Relaxed surfaces of IrCo3Si8 (Pm-3m)

Miller indices refer to the conventional cell with roughly a = 5.4 Å. A slab's termination, or an adsorbate's site, needn't be the most stable one. Unless it was free, the lattice is the bulk crystal's, which may come from another functional.

A (111) slab (12 Co, 4 Ir and 32 Si atoms), relaxed in r2SCAN:
48
Lattice="7.6474 0 0 3.8237 6.6228 0 0 0 25.3047" pbc="T T F"
Si 1.813 1.047 7.312
Si 5.834 1.047 7.312
Si 3.824 4.529 7.312
Si 7.647 4.415 7.374
Ir 3.824 2.208 7.904
Co 7.647 2.212 8.027
Co 5.739 5.517 8.027
Co 9.555 5.517 8.027
Si 0 0 8.693
Si 5.795 3.346 8.793
Si 9.5 3.346 8.793
Si 7.647 6.555 8.793
Si 3.824 2.208 10.327
Si 7.647 2.289 10.303
Si 5.806 5.479 10.303
Si 9.489 5.479 10.303
Ir 0 0 11.14
Co 3.824 0.01 11.097
Co 1.92 3.306 11.097
Co 5.727 3.306 11.097
Si 7.647 4.415 11.74
Si 1.999 1.154 11.888
Si 5.649 1.154 11.888
Si 3.824 4.315 11.888
Si 3.824 0.1 13.417
Si 1.999 3.261 13.417
Si 5.649 3.261 13.417
Si 0 0 13.565
Co 1.92 1.109 14.208
Co 5.727 1.109 14.208
Co 3.824 4.405 14.208
Ir 7.647 4.415 14.165
Si 7.647 2.127 15.002
Si 3.824 2.208 14.978
Si 5.665 5.56 15.002
Si 9.629 5.56 15.002
Si 1.853 1.07 16.512
Si 5.795 1.07 16.512
Si 3.824 4.483 16.512
Si 7.647 4.415 16.612
Co 7.647 2.203 17.277
Co 5.732 5.521 17.277
Co 9.563 5.521 17.277
Ir 3.824 2.208 17.401
Si 0 0 17.931
Si 5.834 3.368 17.993
Si 9.46 3.368 17.993
Si 7.647 6.509 17.993

A (221) slab (18 Co, 6 Ir and 48 Si atoms), relaxed in r2SCAN with the first 28 atoms held:
72
Lattice="7.6474 0 0 3.8237 11.4711 0 0 0 25.2016" pbc="T T F"
Si 1.982 3.871 10.832
Si 5.665 3.871 10.832
Si 7.647 9.63 10.765
Si 3.824 9.583 10.898
Co 5.736 10.834 11.266
Co 9.559 10.834 11.266
Si 3.824 0.614 11.633
Si 5.665 6.326 11.7
Si 9.63 6.326 11.7
Si 7.647 0.567 11.766
Co 3.824 7.647 12.167
Ir 7.647 7.647 12.167
Si 3.824 3.257 12.568
Si 5.665 8.969 12.634
Si 9.63 8.969 12.634
Si 7.647 3.21 12.701
Co 1.912 4.461 13.068
Co 5.736 4.461 13.068
Si 3.824 5.712 13.435
Si 5.665 11.424 13.502
Si 9.63 11.424 13.502
Si 7.647 5.665 13.569
Ir 3.824 1.275 13.969
Co 7.647 1.275 13.969
Si 1.841 2.596 14.437
Si 5.806 2.596 14.437
Si 3.824 8.355 14.37
Si 7.647 8.308 14.503
Si 3.825 10.932 7.335
Si 7.65 10.836 7.421
Co 1.948 0.665 7.757
Co 5.704 0.666 7.756
Si 7.651 1.775 8.042
Si 3.826 1.855 8.206
Si 5.829 7.621 8.253
Si 9.469 7.62 8.253
Ir 3.826 8.894 8.545
Co 7.65 8.919 8.599
Si 7.648 4.634 9.031
Si 5.796 10.248 9.031
Si 9.504 10.249 9.03
Si 3.825 4.501 9.082
Co 1.928 5.712 9.46
Co 5.721 5.712 9.46
Si 1.995 1.238 9.929
Si 5.654 1.238 9.929
Si 7.648 6.977 9.854
Si 3.823 6.947 9.988
Ir 7.648 2.565 10.329
Co 3.824 2.56 10.384
Co 5.726 9.566 14.839
Co 9.567 9.566 14.839
Si 1.85 5.041 15.292
Si 5.796 5.041 15.292
Si 3.823 10.811 15.268
Si 7.647 10.746 15.368
Ir 3.823 6.404 15.81
Co 7.647 6.368 15.767
Si 7.646 1.913 16.21
Si 5.833 7.671 16.209
Si 9.462 7.671 16.208
Si 3.821 1.903 16.325
Co 1.899 3.163 16.634
Co 5.746 3.163 16.634
Si 3.823 4.321 17.001
Si 7.647 4.396 16.954
Si 5.806 10.136 17.036
Si 9.486 10.137 17.037
Co 7.646 11.422 17.534
Ir 3.823 11.383 17.583
Si 1.969 1.303 17.867
Si 5.677 1.302 17.866
